Relaxed structures: Ti2CS2

Hydrostatic pressure was applied to Ti2CS2. The atoms and the lattice relaxed at each pressure.

Ti2CS2 (I4/mmm), at 2 GPa, relaxed in PBE+D3(BJ):
{"group": "I4/mmm", "cell": {"a": 4.038, "c": 9.721}, "sites": [["C", "2b", 0, 0, 0.5], ["S", "4e", 0, 0, 0.1552], ["Ti", "4c", 0, 0.5, 0]]}

Ti2CS2 (I4/mmm), at 4 GPa, relaxed in PBE+D3(BJ):
{"group": "I4/mmm", "cell": {"a": 4.03, "c": 9.435}, "sites": [["C", "2b", 0, 0, 0.5], ["S", "4e", 0, 0, 0.1587], ["Ti", "4c", 0, 0.5, 0]]}

Ti2CS2 (I4/mmm), at 6 GPa, relaxed in PBE+D3(BJ):
{"group": "I4/mmm", "cell": {"a": 4.021, "c": 9.221}, "sites": [["C", "2b", 0, 0, 0.5], ["S", "4e", 0, 0, 0.1614], ["Ti", "4c", 0, 0.5, 0]]}

Ti2CS2 (I4/mmm), at 8 GPa, relaxed in PBE+D3(BJ):
{"group": "I4/mmm", "cell": {"a": 4.013, "c": 9.042}, "sites": [["C", "2b", 0, 0, 0.5], ["S", "4e", 0, 0, 0.1636], ["Ti", "4c", 0, 0.5, 0]]}
